Relaxed structures: P4/nmm SnO(001) on I4/mmm Sr3Ti2O7(001)

1 cell of SnO(001) on 1 of Sr3Ti2O7(001), with [010] along [010]; the film is strained by +2.6% and +2.6% in the plane and −0.8% along its normal. The learned potential PET-MAD placed the film on the substrate, for up to three pairs of terminations. DFT then relaxed up to 6 Å on each side of the interface, with the rest of the substrate held and the rest of the film rigid, and the same atoms of each slab alone.

The interface (24 O, 10 Sn, 6 Sr and 4 Ti atoms), relaxed in r2SCAN+rVV10:
44
Lattice="3.896 0 0 0 3.896 0 0 0 56" pbc="T T F"
O 3.892 3.893 6.577
Sr 1.956 1.951 6.778
Ti 0.005 0.002 8.486
O 3.895 1.946 8.526
O 1.947 3.894 8.526
Sr 1.953 1.949 10.509
O 3.894 3.894 10.494
O 1.948 0 12.434
O 0 1.948 12.434
Ti 0 0 12.463
Sr 1.948 1.948 14.232
O 0 0 14.42
O 1.948 1.948 16.706
Sr 0 0 16.895
O 1.948 0 18.693
O 0 1.948 18.693
Ti 1.948 1.948 18.663
Sr 0 0 20.626
O 1.948 1.948 20.642
O 1.948 0 22.601
O 0 1.948 22.601
Ti 1.947 1.948 22.639
Sr 3.895 0 24.344
O 1.948 1.948 24.563
Sn 3.882 3.89 27.921
O 3.882 1.942 29.04
O 1.935 3.89 29.04
Sn 1.935 1.943 30.153
Sn 3.884 3.892 32.624
O 3.884 1.942 33.746
O 1.936 3.893 33.746
Sn 1.935 1.944 34.867
Sn 3.884 3.892 37.357
O 3.884 1.942 38.479
O 1.936 3.893 38.479
Sn 1.935 1.944 39.6
Sn 3.884 3.892 42.09
O 3.884 1.942 43.212
O 1.936 3.893 43.212
Sn 1.935 1.944 44.333
Sn 3.881 0.001 46.975
O 1.93 0.001 48.099
O 3.878 1.948 48.099
Sn 1.932 1.948 49.225

The strained slab of P4/nmm SnO(001) alone (10 O and 10 Sn atoms), relaxed in r2SCAN+rVV10:
20
Lattice="3.896 0 0 0 3.896 0 0 0 34.56" pbc="T T F"
Sn 3.889 3.888 6.718
O 3.883 1.939 7.839
O 1.94 3.888 7.84
Sn 1.937 1.943 8.955
Sn 3.885 3.889 11.431
O 3.884 1.94 12.554
O 1.936 3.89 12.554
Sn 1.936 1.942 13.675
Sn 3.885 3.889 16.165
O 3.884 1.94 17.287
O 1.936 3.89 17.287
Sn 1.936 1.942 18.408
Sn 3.885 3.889 20.898
O 3.884 1.94 22.02
O 1.936 3.89 22.02
Sn 1.936 1.942 23.141
Sn 3.881 3.894 25.783
O 3.879 1.945 26.907
O 1.931 3.894 26.907
Sn 1.933 1.945 28.033
